Orthorhombic TiSnSe4 from first principles

TiSnSe4 was built from ZrSnSe4 (Imm2; itself a constructed crystal) by replacing Zr by Ti.

Method
We optimised the atoms and lattice with plane-wave r2SCAN+rVV10 in VASP, keeping the symmetry. We then ran the hybrid HSE06 (VASP) on the result. For comparison we relaxed it with rev-vdW-DF2 (VASP).

Computing times, on virtual CPUs of a shared Intel Xeon server
Method | k-points | One run
r2SCAN+rVV10 (VASP) | 9×9×9 | not given
rev-vdW-DF2 (VASP) | 9×9×9 | not given
MS0 (VASP) | 9×9×9 | not given
HSE06 (VASP) | 5×5×5 | not given
PBEsol+DMFT (w2dynamics) | 10×10×10 | 15 min on 8 CPUs
One run is the wall time to compute the 6-atom cell from scratch, at fixed geometry with those k-points, plus any analysis of its bands, orbitals and charges, which differs between methods. DMFT's k-points and times are for primitive cells, which can have fewer atoms, and one run covers its bands and all the iterations of its loop.

Structure
{"space_group": "Imm2 (No. 44)", "abc_angstrom": [3.643, 5.543, 14.938], "angles": [90, 90, 90], "sites": [["Se", "2b", 0.5, 0, 0.1225], ["Se", "2b", 0, 0.5, 0.0517], ["Se", "4d", 0, 0.2899, 0.3943], ["Ti", "2a", 0, 0, 0.9982], ["Sn", "2a", 0, 0, 0.6832]]}

Ti has 8 Se at 2.60 to 2.88 Å; Sn has 4 Se at 2.68 to 2.92 Å.

Properties
Method | Band gap (eV) | Formation energy (eV/atom) | Volume per atom (Å³) | Harmonic-mean hole mass (m_e)
r2SCAN+rVV10 | 0.37 | −0.739 | 25.14 | 0.47
HSE06 | 0.74 | n/a | n/a | n/a
rev-vdW-DF2 | 0.00 | −0.668 | 24.61 | n/a

In r2SCAN+rVV10 the valence edge is mainly Se p; the conduction edge is mainly Ti d and Se p. Dynamical mean-field theory (PBEsol+DMFT in w2dynamics; U = 3.7 eV and J = 0.57 eV on Ti d; a static U of 3 eV on Se p) describes the paramagnet at 600 K. Such results depend on U and J, and some true Mott insulators stay metals. The paramagnet is a semimetal, or has a gap too narrow to survive at this temperature. It has no large unscreened d moment.